Relaxed surfaces of Bi2Mg4O9 (P-3c1)

Miller indices refer to the conventional cell with roughly a = 5.3 Å, c = 14.2 Å. A slab's termination, or an adsorbate's site, needn't be the most stable one. Unless it was free, the lattice is the bulk crystal's, which may come from another functional.

A (11-22) slab (20 Bi, 40 Mg and 90 O atoms), relaxed in r2SCAN:
150
Lattice="9.1576 0 0 0 15.18 0 0 0 27.4691" pbc="T T F"
O 2.814 10.295 7.496
O 6.192 11.533 7.601
O 9.034 11.574 7.679
Mg 1.904 8.398 7.842
Mg 7.815 10.075 7.861
Bi 0.209 2.792 8.058
O 1.501 6.392 8.136
O 6.269 8.823 8.096
Bi 4.778 10.185 8.148
O 7.364 6.195 8.436
O 0.065 8.722 8.529
Mg 1.587 11.712 8.514
O 4.284 6.763 8.727
O 3.653 8.097 8.67
Mg 6.32 4.595 8.908
Mg 7.764 12.499 8.86
O 0.027 0.973 8.99
O 4.536 3.782 8.956
Mg 2.948 5.17 8.985
O 3.182 0.709 9.193
O 5.861 0.872 9.211
O 1.681 3.604 9.215
O 7.723 3.321 9.278
Bi 9.084 6.637 9.423
O 2.933 13.099 9.522
Mg 6.065 7.429 9.568
Bi 4.594 14.353 9.579
Mg 1.408 14.993 9.692
O 7.63 10.739 9.943
O 0.221 13.281 9.855
O 1.753 10.52 10.124
O 4.484 10.516 10.149
O 6.216 13.196 10.064
Mg 7.633 1.441 10.23
Bi 4.487 2.192 10.259
Mg 3.124 8.905 10.562
Bi 0.001 9.552 10.609
O 6.183 5.442 10.725
O 7.792 7.887 10.735
O 1.361 7.859 10.756
O 0.114 5.326 11.005
O 2.896 5.343 11.003
Mg 1.511 3.712 11.2
O 4.691 7.805 11.176
Mg 6.114 11.235 11.187
Mg 3.056 11.657 11.254
Mg 7.648 4.113 11.372
O 6.17 2.553 11.463
O 4.578 15.13 11.471
O 9.003 2.557 11.585
O 3.05 2.426 11.707
O 1.384 15.113 11.726
O 7.819 15.127 11.706
Bi 0.019 13.379 11.901
Bi 4.624 5.804 12.003
Mg 1.526 6.411 12.212
Mg 6.15 14.029 12.176
O 4.708 12.353 12.255
O 3.079 9.821 12.425
O 7.465 12.346 12.401
O 6.303 9.738 12.6
O 9.03 9.685 12.65
O 1.576 12.23 12.58
Mg 3.093 0.547 12.716
Mg 7.629 8.04 12.828
Bi 0.011 1.117 13.015
O 1.572 4.473 13.202
Bi 4.635 8.688 13.17
O 3.233 6.988 13.282
O 5.967 6.951 13.347
O 7.437 4.357 13.421
O 4.725 4.366 13.469
O 9.156 6.864 13.548
Mg 6.073 2.73 13.556
Mg 1.526 10.353 13.661
Mg 7.632 10.8 13.808
Mg 3.085 3.243 13.913
O 0.002 14.288 13.921
O 1.721 1.616 14.048
O 4.432 1.606 14
O 3.19 14.202 14.123
O 5.925 14.165 14.187
O 7.585 1.499 14.267
Bi 4.523 12.464 14.299
Bi 9.147 4.856 14.455
Mg 1.529 13.113 14.641
Mg 6.064 5.426 14.754
O 0.128 11.468 14.819
O 7.581 8.922 14.889
O 2.855 11.414 14.869
O 6.079 11.332 15.044
O 1.693 8.807 15.068
O 4.45 8.8 15.214
Mg 3.007 7.123 15.293
Mg 7.631 14.742 15.257
Bi 4.534 0.168 15.467
Bi 9.139 7.773 15.569
O 7.774 6.039 15.743
O 6.107 3.547 15.762
O 1.339 6.026 15.763
O 0.154 3.416 15.885
O 2.988 3.419 16.006
O 4.579 6.022 15.998
Mg 1.509 1.86 16.098
Mg 6.101 9.495 16.215
Mg 7.646 2.261 16.269
Mg 3.044 9.918 16.282
O 4.467 13.347 16.294
O 6.262 0.629 16.467
O 9.044 0.646 16.464
O 2.975 0.53 16.744
O 1.366 13.266 16.734
O 7.797 13.293 16.713
Bi 9.157 11.601 16.86
Mg 6.034 12.247 16.907
Bi 4.671 3.781 17.21
Mg 1.525 4.531 17.239
O 4.673 10.636 17.32
O 7.404 10.633 17.345
O 2.942 7.957 17.405
O 1.528 10.414 17.526
O 8.937 7.871 17.614
Mg 7.749 6.159 17.777
Bi 4.564 6.8 17.89
O 6.224 8.054 17.947
Mg 3.093 13.723 17.901
Bi 0.073 14.515 18.046
O 1.434 2.651 18.191
O 7.477 2.368 18.254
O 3.296 5.101 18.258
O 5.976 5.264 18.276
Mg 6.209 0.803 18.484
O 4.621 2.19 18.513
O 9.131 4.999 18.479
Mg 2.838 1.377 18.561
Mg 1.394 8.654 18.609
O 4.873 14.389 18.742
O 5.504 13.056 18.799
O 9.093 12.431 18.94
Mg 7.571 9.441 18.956
O 1.793 14.957 19.033
Bi 4.38 10.967 19.321
O 7.657 14.76 19.333
Bi 8.949 3.18 19.411
O 2.889 12.33 19.374
Mg 1.343 11.078 19.608
Mg 7.253 12.754 19.628
O 0.123 9.579 19.791
O 2.966 9.62 19.868
O 6.343 10.858 19.973

A (11-23) slab (20 Bi, 40 Mg and 90 O atoms), relaxed in r2SCAN:
150
Lattice="9.1576 0 0 4.5788 16.2904 0 0 0 25.7753" pbc="T T F"
Bi 4.706 5.539 7.26
Mg 7.881 16.212 7.676
Mg 6.308 10.875 7.842
O 4.614 3.601 7.927
O 6.036 8.966 7.883
O 7.679 14.336 7.892
O 1.338 3.391 8.14
O 7.801 3.383 8.148
O 2.794 8.875 8.065
O 10.806 14.266 8.063
O 7.504 0.671 8.212
O 9.22 8.673 8.219
O 10.625 11.587 8.178
Mg 12.237 12.724 8.194
Bi 9.185 1.754 8.288
O 9.078 6.222 8.309
Mg 10.75 7.293 8.278
O 4.402 14.186 8.315
O 1.575 0.404 8.371
O 4.793 0.756 8.441
Mg 7.528 7.644 8.444
Mg 6.055 2.36 8.47
O 3.055 5.903 8.519
O 6.195 6.137 8.513
O 4.549 11.327 8.532
O 7.892 11.514 8.523
Bi 9.218 13.077 8.502
Mg 3.065 3.853 9.233
Bi 4.425 9.128 9.191
Mg 10.483 9.912 9.242
Mg 6.059 14.684 9.263
Mg 12.159 15.242 9.36
Bi 9.096 4.554 9.455
O 9.222 2.274 10.284
O 10.764 7.748 10.265
O 12.208 13.179 10.252
Bi 4.645 0.468 10.469
O 3.245 2.184 10.498
O 5.978 2.209 10.527
Mg 6.088 5.982 10.496
O 4.672 7.612 10.545
O 7.447 7.64 10.474
Mg 7.666 11.404 10.533
O 6.267 13.045 10.468
O 9.055 13.06 10.543
O 1.638 4.759 10.638
O 3.181 10.232 10.612
O 5.938 10.213 10.578
O 4.739 15.707 10.628
O 7.49 15.651 10.642
O 4.426 4.792 10.694
Mg 3.042 6.349 10.677
Bi 4.585 11.898 10.736
Mg 1.59 1.024 10.835
O 7.625 4.647 10.891
O 9.188 10.094 10.93
O 10.789 15.536 10.908
Bi 9.174 7.996 11.517
Mg 7.685 2.633 11.606
Mg 10.693 13.542 11.634
Mg 6.098 8.554 11.825
Mg 7.649 13.937 11.844
Bi 4.594 3.19 11.945
O 4.601 1.05 12.57
O 6.151 6.482 12.552
O 7.607 11.902 12.579
Mg 1.492 4.698 12.724
O 2.862 6.328 12.738
Mg 3.012 10.08 12.669
O 10.859 11.795 12.739
Bi 4.559 15.462 12.663
O 1.379 0.875 12.825
O 7.81 0.917 12.774
O 9.294 6.358 12.769
O 4.44 11.701 12.778
O 7.778 8.981 12.95
O 6.296 3.527 13.038
O 9.021 3.497 13.006
O 10.505 8.939 13.002
O 9.296 14.445 12.997
O 12.035 14.351 13.036
Mg 7.665 5.157 13.051
Bi 9.177 10.684 13.112
Mg 10.725 16.066 13.107
O 3.007 3.373 13.223
O 4.557 8.806 13.205
O 6.129 14.243 13.197
Bi 4.564 6.666 13.83
Mg 6.087 12.209 13.931
Mg 3.06 1.302 13.951
Mg 12.201 12.604 14.141
Mg 10.63 7.223 14.169
Bi 9.141 1.859 14.258
O 4.548 16.051 14.845
O 1.532 5.209 14.884
Mg 7.567 8.832 14.94
O 12.105 10.609 14.867
Bi 9.151 14.248 15.04
Mg 6.115 3.506 15.099
O 4.732 5.063 15.082
O 7.52 5.096 15.137
O 8.998 10.439 15.147
O 6.247 10.495 15.133
O 4.486 2.243 15.23
O 3.18 7.647 15.249
O 4.682 13.086 15.232
Mg 6.07 14.742 15.242
O 7.798 15.932 15.198
O 10.555 15.914 15.163
O 1.711 2.216 15.301
Mg 3.069 3.873 15.279
O 5.913 7.671 15.277
Bi 4.512 9.387 15.307
O 7.469 13.101 15.307
O 7.551 2.107 15.51
O 9.093 7.581 15.491
O 10.686 12.966 15.524
Bi 9.22 5.302 16.32
Mg 10.735 10.904 16.415
Mg 6.093 6.002 16.543
Mg 7.677 11.462 16.513
Mg 12.411 16.233 16.533
Bi 4.733 0.728 16.584
O 9.187 14.819 17.243
Mg 1.63 2.212 17.331
O 2.962 3.719 17.263
O 6.103 3.953 17.256
Mg 3.103 7.496 17.305
O 4.364 9.099 17.334
Bi 4.518 13.069 17.273
O 5.845 14.632 17.252
O 7.583 9.451 17.405
Mg 7.565 2.562 17.497
O 9.237 3.634 17.467
Bi 9.13 8.101 17.488
O 9.335 11.959 17.46
O 9.095 1.182 17.556
O 7.819 6.465 17.635
O 10.515 6.473 17.627
O 10.811 9.184 17.563
Mg 10.658 13.421 17.582
O 12.269 14.559 17.597
O 6.363 0.98 17.711
O 12.088 11.88 17.712
O 4.543 6.255 17.848
O 3.122 0.889 17.892
O 6.057 11.81 17.883
Mg 7.428 15.271 17.933
Mg 5.855 9.934 18.1
Bi 4.451 4.316 18.515

A (10-15) slab (20 Bi, 40 Mg and 90 O atoms), relaxed in r2SCAN with the first 65 atoms held:
150
Lattice="5.2872 0 0 2.6436 26.9558 0 0 0 28.1703" pbc="T T F"
Mg 5.287 0.917 11.624
O 3.408 8.256 11.607
Mg 2.644 6.34 11.674
O 6.345 17.092 11.688
O 3.428 25.965 11.764
O 1.86 12.125 11.989
O 4.523 2.878 12.146
Mg 5.287 4.794 12.078
Mg 2.644 10.217 12.129
O 4.229 20.998 12.064
Bi 5.287 8.567 12.366
O 3.465 15.968 12.387
O 6.363 24.812 12.481
O 0.822 6.7 12.574
Bi 2.644 14.1 12.595
Mg 5.287 12.451 12.832
O 7.167 19.789 12.815
O 1.586 1.67 12.897
Mg 2.644 17.874 12.883
O 4.503 10.543 12.972
O 3.428 23.658 13.197
O 3.701 5.576 13.273
Mg 5.287 16.328 13.287
Mg 2.644 21.75 13.337
O 6.051 14.412 13.354
O 4.465 0.546 13.595
Bi 5.287 20.101 13.575
O 1.568 9.389 13.689
O 4.465 18.233 13.783
Bi 2.644 25.634 13.803
O 0.764 4.367 14.024
Mg 5.287 23.984 14.041
Mg 5.287 2.451 14.091
O 3.701 13.203 14.105
O 6.071 22.076 14.181
O 4.503 8.236 14.406
Mg 2.644 0.905 14.495
Mg 5.287 6.328 14.546
O 6.873 17.109 14.481
O 4.523 25.945 14.563
Bi 2.644 4.679 14.784
O 6.109 12.079 14.804
O 3.719 20.923 14.898
O 3.465 2.811 14.991
Bi 5.287 10.211 15.012
Mg 2.644 8.562 15.249
O 4.523 15.9 15.233
Mg 5.287 13.985 15.3
O 6.873 24.737 15.314
O 1.86 6.654 15.389
O 6.071 19.77 15.614
O 1.058 1.687 15.69
Mg 2.644 12.439 15.704
O 3.408 10.523 15.771
Mg 5.287 17.861 15.754
Bi 2.644 16.212 15.992
O 4.465 23.613 16.013
O 4.212 5.501 16.106
O 1.822 14.344 16.2
Bi 5.287 21.745 16.22
O 3.408 0.478 16.441
O 1.058 9.314 16.522
Mg 2.644 20.096 16.458
Mg 5.287 25.518 16.509
O 3.428 18.187 16.598
O 1.607 1.985 7.298
Bi 2.622 21.984 7.653
O 3.365 23.944 7.69
O 4.567 0.613 7.971
O 0.839 4.558 8.245
Mg 2.707 25.752 8.309
Mg 5.392 2.6 8.479
O 3.699 13.469 8.519
O 6.077 22.409 8.493
Mg 5.133 24.114 8.622
Bi 2.705 1.018 8.652
Bi 5.321 6.445 8.84
O 4.556 8.469 8.771
O 4.558 26.075 8.872
O 6.032 12.119 9.186
O 3.519 2.988 9.3
Mg 2.54 4.747 9.349
O 3.494 21.148 9.334
Mg 5.232 10.32 9.46
O 4.542 16.21 9.471
O 1.937 6.809 9.572
Mg 5.199 14.11 9.678
O 6.813 24.96 9.698
Mg 2.792 8.614 9.767
O 6.128 19.689 9.839
Bi 2.608 12.518 9.87
O 3.38 10.576 10.046
O 1.112 1.795 10.092
Bi 5.198 17.983 10.265
Mg 5.215 21.725 10.252
O 4.234 5.631 10.401
O 1.782 14.507 10.499
Mg 2.745 16.27 10.539
O 4.497 23.703 10.47
O 3.449 0.638 10.751
O 1.094 9.445 10.831
O 3.29 18.291 10.858
Mg 2.597 20.29 10.87
Mg 5.281 25.704 10.964
O 1.832 4.452 11.206
Bi 2.593 23.951 11.167
O 4.188 13.315 11.295
Bi 2.653 2.54 11.4
O 7.003 22.103 11.394
O 4.23 13.144 16.838
Mg 2.625 2.446 16.928
O 1.797 4.361 16.85
O 7.189 22.052 16.908
Mg 2.65 24.025 16.903
O 3.368 8.234 17.31
O 6.389 17.026 17.268
Bi 5.288 0.911 17.392
O 3.485 25.891 17.413
Bi 2.605 6.286 17.496
Mg 2.794 10.184 17.642
O 4.45 2.821 17.674
Mg 5.194 4.664 17.69
O 1.844 11.936 17.73
O 4.193 20.82 17.711
Mg 5.211 8.5 17.945
O 3.496 15.848 18.051
O 6.316 24.63 18.067
O 0.76 6.719 18.205
Mg 2.655 13.943 18.212
O 1.678 1.585 18.449
O 4.607 10.382 18.533
Bi 5.232 12.398 18.475
O 7.197 19.732 18.499
Bi 2.697 17.802 18.695
Mg 2.491 21.674 18.788
O 3.765 5.47 18.9
O 6.11 14.238 18.932
Mg 5.403 16.129 18.871
O 3.428 23.41 18.938
Mg 5.35 19.988 19.11
O 4.499 0.249 19.229
O 4.547 18.204 19.396
Mg 2.622 25.373 19.402
Mg 2.609 0.276 19.476
O 3.719 13.014 19.664
O 5.973 21.835 19.712
Bi 5.328 23.821 19.683
O 6.822 16.953 20.068
O 4.43 25.64 20.187
O 6.834 24.45 20.875

A (01-12) slab (12 Bi, 24 Mg and 54 O atoms), relaxed in r2SCAN:
90
Lattice="5.2872 0 0 0 16.9216 0 0 0 24.4931" pbc="T T F"
O 4.473 2.267 7.244
O 3.337 5.134 7.239
O 3.458 10.728 7.244
O 4.594 13.595 7.239
O 4.353 8.061 7.328
O 3.577 16.521 7.328
Mg 2.704 1.317 7.649
Bi 5.157 4.301 7.575
Mg 5.226 9.778 7.649
Bi 2.774 12.762 7.575
Mg 2.739 7.051 7.693
Mg 5.191 15.512 7.693
O 1.088 0.167 8.315
O 1.573 2.976 8.3
O 1.049 5.851 8.316
O 1.555 8.628 8.315
O 1.071 11.437 8.3
O 1.595 14.312 8.316
Mg 5.231 7.475 9.111
Mg 2.7 15.935 9.111
Bi 0.002 1.669 9.203
Mg 2.588 4.568 9.185
Bi 2.642 10.13 9.203
Mg 0.055 13.029 9.185
O 4.501 3.763 9.522
O 3.429 12.224 9.522
O 3.407 0.992 9.637
O 3.433 6.536 9.571
O 4.524 9.453 9.637
O 4.497 14.997 9.571
O 0.818 1.929 11.078
O 1.813 4.738 11.093
O 0.739 7.541 11.06
O 1.826 10.39 11.078
O 0.831 13.198 11.093
O 1.905 16.002 11.06
Mg 5.249 3.896 11.441
Bi 2.609 6.786 11.421
Mg 2.682 12.357 11.441
Bi 0.035 15.247 11.421
Mg 2.643 1.028 11.5
Mg 0.001 9.489 11.5
O 3.687 2.644 12.204
O 4.173 5.469 12.247
O 4.243 11.105 12.204
O 3.758 13.93 12.247
O 3.687 8.295 12.289
O 4.243 16.756 12.289
Mg 0.001 1.45 12.994
Mg 2.643 9.91 12.994
Bi 2.609 4.153 13.072
Mg 5.249 7.043 13.053
Bi 0.035 12.614 13.072
Mg 2.682 15.504 13.053
O 1.826 0.549 13.416
O 0.739 3.398 13.433
O 1.813 6.201 13.4
O 0.818 9.009 13.416
O 1.905 11.859 13.433
O 0.831 14.662 13.4
O 4.524 1.486 14.856
O 3.433 4.403 14.922
O 3.407 9.946 14.856
O 4.497 12.864 14.922
O 4.501 7.175 14.971
O 3.429 15.636 14.971
Bi 2.642 0.809 15.29
Mg 2.588 6.371 15.308
Bi 0.002 9.269 15.29
Mg 0.055 14.832 15.308
Mg 5.231 3.464 15.382
Mg 2.7 11.925 15.382
O 1.555 2.311 16.178
O 1.049 5.088 16.177
O 1.573 7.963 16.193
O 1.088 10.772 16.178
O 1.595 13.548 16.177
O 1.071 16.424 16.193
Mg 5.226 1.161 16.844
Mg 2.739 3.887 16.8
Mg 2.704 9.622 16.844
Mg 5.191 12.348 16.8
Bi 5.157 6.638 16.918
Bi 2.774 15.098 16.918
O 3.458 0.211 17.249
O 4.353 2.878 17.165
O 4.473 8.672 17.249
O 3.577 11.339 17.165
O 3.337 5.804 17.254
O 4.594 14.265 17.254

A (01-16) slab (20 Bi, 40 Mg and 90 O atoms), relaxed in r2SCAN:
150
Lattice="5.2872 0 0 0 30.9393 0 0 0 24.435" pbc="T T F"
Bi 5.199 12.105 6.94
Bi 2.731 27.575 6.94
O 2.942 5.005 7.173
O 4.211 10.336 7.237
O 4.989 20.475 7.173
O 3.719 25.806 7.237
O 3.882 14.429 7.482
O 4.049 29.898 7.482
Mg 5.039 8.671 7.746
Mg 2.892 24.141 7.746
O 1.618 1.544 7.929
O 1.025 17.014 7.929
O 1.616 11.704 7.998
O 1.028 27.174 7.998
Mg 2.601 3.272 8.116
O 0.612 6.993 8.128
Mg 0.043 18.741 8.116
O 2.031 22.462 8.128
Mg 0.031 15.419 8.316
Mg 2.613 30.889 8.316
O 4.244 13.373 8.513
O 3.687 28.842 8.513
Bi 2.456 6.288 8.603
O 3.401 8.133 8.622
Mg 2.58 10.019 8.6
Bi 0.187 21.758 8.603
O 4.529 23.603 8.622
Mg 0.064 25.489 8.6
O 4.41 2.745 8.686
O 3.521 18.215 8.686
Bi 0.089 1.044 9.281
Bi 2.555 16.514 9.281
O 0.741 9.316 9.371
O 1.52 14.649 9.354
O 1.902 24.786 9.371
O 1.124 30.119 9.354
Mg 2.438 12.858 9.505
Mg 0.206 28.328 9.505
O 1.704 4.419 9.556
O 0.939 19.888 9.556
O 3.548 0.35 10.034
O 4.383 15.82 10.034
O 4.078 5.655 10.081
Mg 5.201 7.34 10.109
O 3.853 21.124 10.081
Mg 2.729 22.81 10.109
Mg 5.154 3.904 10.208
O 3.332 11.023 10.159
Mg 2.776 19.373 10.208
O 4.598 26.493 10.159
O 1.766 6.855 10.751
Bi 5.197 10.482 10.833
O 0.914 12.27 10.828
Mg 5.163 14.025 10.768
O 0.878 22.325 10.751
Bi 2.734 25.952 10.833
O 1.729 27.739 10.828
Mg 2.768 29.494 10.768
O 0.846 2.025 10.887
O 1.798 17.494 10.887
O 3.352 13.406 11.422
O 4.578 28.876 11.422
O 3.65 3.234 11.531
Bi 2.543 4.969 11.492
O 4.28 18.703 11.531
Bi 0.1 20.438 11.492
O 4.402 8.56 11.588
O 3.528 24.03 11.588
Mg 2.663 1.463 11.655
Mg 5.267 16.933 11.655
Mg 2.544 11.568 12.148
Mg 0.099 27.038 12.148
O 0.669 4.478 12.168
O 1.482 9.768 12.218
O 1.975 19.948 12.168
O 1.162 25.237 12.218
Mg 2.544 7.967 12.287
O 0.669 15.058 12.267
Mg 0.099 23.437 12.287
O 1.975 30.527 12.267
Mg 5.267 2.603 12.78
O 4.402 10.975 12.847
Mg 2.663 18.072 12.78
O 3.528 26.445 12.847
O 4.28 0.832 12.904
Bi 2.543 14.567 12.943
O 3.65 16.302 12.904
Bi 0.1 30.036 12.943
O 3.352 6.129 13.013
O 4.578 21.599 13.013
O 1.798 2.041 13.548
O 0.846 17.511 13.548
O 0.914 7.266 13.607
Bi 5.197 9.053 13.602
O 1.729 22.735 13.607
Bi 2.734 24.523 13.602
Mg 5.163 5.511 13.667
O 1.766 12.68 13.684
Mg 2.768 20.98 13.667
O 0.878 28.15 13.684
Mg 2.776 0.162 14.227
Mg 5.154 15.632 14.227
O 3.332 8.513 14.276
Mg 5.201 12.195 14.326
O 4.598 23.982 14.276
Mg 2.729 27.665 14.326
O 4.383 3.716 14.401
O 4.078 13.881 14.354
O 3.548 19.185 14.401
O 3.853 29.35 14.354
Mg 2.438 6.678 14.931
O 1.704 15.117 14.879
Mg 0.206 22.147 14.931
O 0.939 30.586 14.879
O 1.52 4.886 15.081
O 0.741 10.219 15.064
O 1.124 20.356 15.081
O 1.902 25.689 15.064
Bi 2.555 3.022 15.154
Bi 0.089 18.491 15.154
O 3.521 1.321 15.749
O 4.41 16.79 15.749
Mg 2.58 9.516 15.835
O 3.401 11.402 15.813
Bi 2.456 13.247 15.832
Mg 0.064 24.986 15.835
O 4.529 26.872 15.813
Bi 0.187 28.717 15.832
O 4.244 6.163 15.922
O 3.687 21.633 15.922
Mg 0.031 4.116 16.119
Mg 2.613 19.586 16.119
Mg 0.043 0.794 16.319
O 0.612 12.543 16.307
Mg 2.601 16.264 16.319
O 2.031 28.012 16.307
O 1.616 7.831 16.437
O 1.028 23.301 16.437
O 1.025 2.522 16.506
O 1.618 17.991 16.506
Mg 5.039 10.864 16.689
Mg 2.892 26.334 16.689
O 3.882 5.107 16.953
O 4.049 20.577 16.953
O 4.211 9.2 17.198
O 3.719 24.669 17.198
O 2.942 14.53 17.262
O 4.989 30 17.262
Bi 5.199 7.43 17.495
Bi 2.731 22.9 17.495

A (02-23) slab (20 Bi, 40 Mg and 90 O atoms), relaxed in r2SCAN:
150
Lattice="5.2872 0 0 -2.6436 31.6008 0 0 0 26.184" pbc="T T F"
O 3.36 11.03 7.062
Mg -0.139 10.432 7.543
O -0.667 13.996 7.492
Bi 2.72 13.186 7.618
O 1.226 8.992 7.787
O 3.58 16.881 8.005
Mg -0.087 15.821 8.217
O 1.02 11.785 8.289
O -0.815 19.558 8.302
Mg 2.705 18.543 8.555
O 3.585 6.711 8.735
Mg -0.048 7.72 8.734
O 1.571 14.598 8.711
O 3.348 22.345 8.706
Bi 2.484 10.256 8.87
Bi -0.123 21.49 8.945
O 1.084 17.324 9.039
O 4.379 9.498 9.185
O -0.899 25.172 9.23
Mg 0.002 13.209 9.334
O 1.57 20.095 9.44
Mg 2.755 24.166 9.442
O 3.395 12.295 9.467
O -1.843 27.825 9.472
Mg 2.676 16.041 9.677
Mg -0.06 26.849 9.749
O -0.733 30.589 9.736
O 1.07 22.9 9.885
O -0.818 15.077 10.008
Bi 2.747 29.759 10.047
O 0.882 1.824 10.121
Bi -0.001 18.655 10.154
O 1.798 4.592 10.254
O 1.569 25.624 10.267
Mg 2.525 0.843 10.411
O 0.857 7.431 10.441
Mg 0.057 3.567 10.539
Bi 2.727 6.507 10.532
O 3.396 17.938 10.468
Mg 2.597 21.516 10.573
O 1.059 28.395 10.578
O 1.762 10.267 10.797
O -0.781 20.679 10.784
Mg -0.032 24.387 10.929
O 1.545 31.202 10.881
O 3.694 2.367 11.097
Mg -0.039 9.291 11.126
O 0.81 13.056 11.229
O -1.839 23.403 11.234
O 4.262 5.141 11.328
Mg 2.665 12.155 11.396
Bi 2.644 26.987 11.366
O 1.892 15.842 11.615
O 3.72 7.96 11.672
O -0.75 26.274 11.694
Mg 0.017 29.829 11.673
Mg 0.013 1.13 11.827
Bi 0.027 15.032 11.859
O -1.904 29.014 11.924
O 4.212 10.804 12.004
O 0.823 18.643 12.036
Bi 2.632 3.832 12.094
O 1.814 0.124 12.214
Mg 0.049 6.637 12.293
Mg 2.643 17.691 12.324
O 0.775 3.021 12.489
O 3.741 13.599 12.461
O 1.822 21.415 12.467
O 1.904 5.823 12.629
Mg 2.642 9.461 12.598
Mg -0.027 20.54 12.698
O 0.814 8.587 12.942
O -1.052 16.4 12.934
O 0.761 24.203 12.857
Bi 0.015 12.176 13.077
Bi 2.629 23.406 13.107
O -1.592 19.181 13.25
O 1.829 26.994 13.242
O 1.882 11.378 13.327
Mg 2.67 15.042 13.486
Mg 0.002 26.12 13.586
O 0.739 29.758 13.555
O 4.512 0.96 13.695
O 0.821 14.166 13.717
O -1.098 21.983 13.723
Mg 0 17.891 13.86
Mg 2.595 28.944 13.891
O 3.473 3.856 13.97
Bi 2.655 0.149 14.09
O 1.821 16.939 14.148
O -1.568 24.777 14.18
O 4.547 6.568 14.26
Bi 2.617 20.549 14.325
Mg -0.013 2.851 14.357
Mg 2.627 5.753 14.511
O 3.394 9.307 14.49
O -1.076 27.621 14.512
O 0.751 19.74 14.569
Bi 0 8.595 14.818
Mg -0.022 23.427 14.788
O -1.618 30.44 14.856
O -0.805 12.179 14.95
O 1.834 22.526 14.955
O 1.593 1.614 15.087
Mg 2.683 26.291 15.058
O 1.098 4.379 15.303
Mg 2.676 11.194 15.255
O 3.425 14.902 15.4
O 0.881 25.315 15.387
Mg 5.23 0.414 15.645
O 1.584 7.187 15.606
Mg 0.047 14.066 15.611
O -0.752 17.643 15.716
O 1.786 28.15 15.743
Bi -0.083 29.075 15.652
Mg 2.763 3.138 15.773
O 1.075 9.957 15.917
O 0.845 30.989 15.93
Bi 2.645 16.927 16.03
O 4.405 2.157 16.063
Bi -0.103 5.823 16.137
O 3.462 20.505 16.176
O 1.574 12.681 16.299
O 3.377 4.993 16.448
Mg 2.704 8.733 16.435
Mg -0.033 19.541 16.507
O 4.487 7.756 16.712
Mg -0.112 11.415 16.742
O 1.074 15.486 16.744
O -0.752 23.287 16.717
Mg 2.642 22.373 16.85
O 3.543 10.409 16.954
O -1.735 26.083 16.999
O 1.559 18.258 17.145
Bi 2.766 14.092 17.239
Bi 0.16 25.325 17.314
Mg 2.691 27.861 17.45
O -0.942 28.87 17.449
O -0.704 13.236 17.478
O 1.073 20.983 17.473
Mg -0.062 17.038 17.629
O 3.458 16.023 17.882
O 1.623 23.796 17.895
Mg 2.73 19.76 17.967
O -0.936 18.701 18.179
O 1.417 26.589 18.397
Bi -0.077 22.395 18.566
Mg 2.783 25.149 18.641
O 3.31 21.586 18.692
O -0.716 24.552 19.122
